Relaxed crystal structures

BaAgPO4 (Pnma), relaxed in r2SCAN:
{"group": "Pnma", "cell": {"a": 8.047, "b": 5.405, "c": 9.82}, "sites": [["Ag", "4c", 0.6187, 0.25, 0.4329], ["Ba", "4c", 0.9716, 0.25, 0.6876], ["P", "4c", 0.2569, 0.25, 0.4299], ["O", "4c", 0.0682, 0.25, 0.4007], ["O", "4c", 0.2852, 0.25, 0.5863], ["O", "8d", 0.3375, 0.0153, 0.3689]]}

BaAgPO4 (P21/c), relaxed in r2SCAN:
{"group": "P2_1/c", "cell": {"a": 5.493, "b": 8.208, "c": 10.708, "beta": 119.29}, "sites": [["Ag", "4e", 0.2011, 0.1553, 0.4156], ["Ba", "4e", 0.4443, 0.0151, 0.192], ["P", "4e", 0.1449, 0.7444, 0.9162], ["O", "4e", 0.1582, 0.209, 0.7009], ["O", "4e", 0.1943, 0.571, 0.4139], ["O", "4e", 0.1905, 0.6978, 0.0669], ["O", "4e", 0.3549, 0.648, 0.8871]]}

Ba2AgO3 (Cmcm), relaxed in r2SCAN:
{"group": "Cmcm", "cell": {"a": 13.305, "b": 5.766, "c": 11.407}, "sites": [["Ag", "4a", 0, 0, 0], ["Ag", "4c", 0, 0.5881, 0.25], ["Ba", "8e", 0.3533, 0, 0], ["Ba", "8g", 0.354, 0.5667, 0.25], ["O", "8f", 0, 0.2705, 0.1097], ["O", "8e", 0.1543, 0, 0], ["O", "8g", 0.1591, 0.5946, 0.25]]}

Ba2AgO3 (Pbcm), relaxed in r2SCAN:
{"group": "Pbcm", "cell": {"a": 5.761, "b": 11.438, "c": 13.293}, "sites": [["Ag", "4d", 0.0221, 0.1253, 0.25], ["Ag", "4d", 0.5739, 0.3809, 0.25], ["Ba", "8e", 0.5241, 0.1274, 0.104], ["Ba", "8e", 0.0486, 0.3762, 0.1037], ["O", "4d", 0.2778, 0.2408, 0.25], ["O", "4d", 0.7549, 0.0134, 0.25], ["O", "8e", 0.0223, 0.1272, 0.0951], ["O", "8e", 0.5791, 0.3791, 0.0911]]}

BaAgO2 (Pnma), relaxed in r2SCAN:
{"group": "Pbnm", "cell": {"a": 5.679, "b": 11.441, "c": 8.344}, "sites": [["Ag", "4c", 0.3234, 0.1135, 0.25], ["Ag", "4c", 0.8164, 0.3928, 0.25], ["Ba", "8d", 0.8203, 0.1318, 0], ["O", "4c", 0.5836, 0.231, 0.25], ["O", "4c", 1.0274, 0.0139, 0.25], ["O", "8d", 0.3156, 0.1217, 0.0051]]}

Ba3Ag2O5 (Pbca), relaxed in r2SCAN:
{"group": "Pbca", "cell": {"a": 5.748, "b": 11.449, "c": 21.589}, "sites": [["Ag", "8c", 0.2841, 0.1231, 0.0967], ["Ag", "8c", 0.8222, 0.3839, 0.0966], ["Ba", "8c", 0.8023, 0.1279, -0.0007], ["Ba", "8c", 0.7699, 0.1281, 0.1859], ["Ba", "8c", 0.316, 0.3765, 0.1855], ["O", "8c", 0.546, 0.2366, 0.0975], ["O", "8c", 0.0048, 0.017, 0.0948], ["O", "8c", 0.3012, 0.1208, 0.0019], ["O", "8c", 0.2642, 0.1305, 0.1914], ["O", "8c", 0.8469, 0.3818, 0.1945]]}

Ba3Ag2O5 (Pbca), relaxed in HSE06:
{"group": "Pbca", "cell": {"a": 5.762, "b": 11.482, "c": 21.495}, "sites": [["Ag", "8c", 0.282, 0.124, 0.097], ["Ag", "8c", 0.8231, 0.3831, 0.0967], ["Ba", "8c", 0.803, 0.1273, -0.0005], ["Ba", "8c", 0.7692, 0.1275, 0.1858], ["Ba", "8c", 0.3164, 0.3764, 0.1857], ["O", "8c", 0.5421, 0.2343, 0.0982], ["O", "8c", 0.0078, 0.0189, 0.0948], ["O", "8c", 0.3013, 0.1218, 0.003], ["O", "8c", 0.2613, 0.1311, 0.1908], ["O", "8c", 0.8524, 0.3827, 0.1949]]}

Ba3Ag2O5 (Immm), relaxed in r2SCAN:
{"group": "Immm", "cell": {"a": 3.713, "b": 4.298, "c": 22.061}, "sites": [["Ag", "4i", 0, 0, 0.0967], ["Ba", "2c", 0.5, 0.5, 0], ["Ba", "4i", 0, 0, 0.3136], ["O", "2a", 0, 0, 0], ["O", "4j", 0.5, 0, 0.4035], ["O", "4i", 0, 0, 0.1935]]}

Ba3Ag2O5 (Cmcm), relaxed in r2SCAN:
{"group": "Cmcm", "cell": {"a": 21.535, "b": 5.775, "c": 11.414}, "sites": [["Ag", "8e", 0.096, 0, 0], ["Ag", "8g", 0.097, 0.5907, 0.25], ["Ba", "4b", 0, 0.5, 0], ["Ba", "4c", 0, 0.0913, 0.25], ["Ba", "8e", 0.3145, 0, 0], ["Ba", "8g", 0.3149, 0.5684, 0.25], ["O", "4a", 0, 0, 0], ["O", "4c", 0, 0.6318, 0.25], ["O", "16h", 0.0962, 0.2707, 0.1102], ["O", "8e", 0.1907, 0, 0], ["O", "8g", 0.1949, 0.5929, 0.25]]}
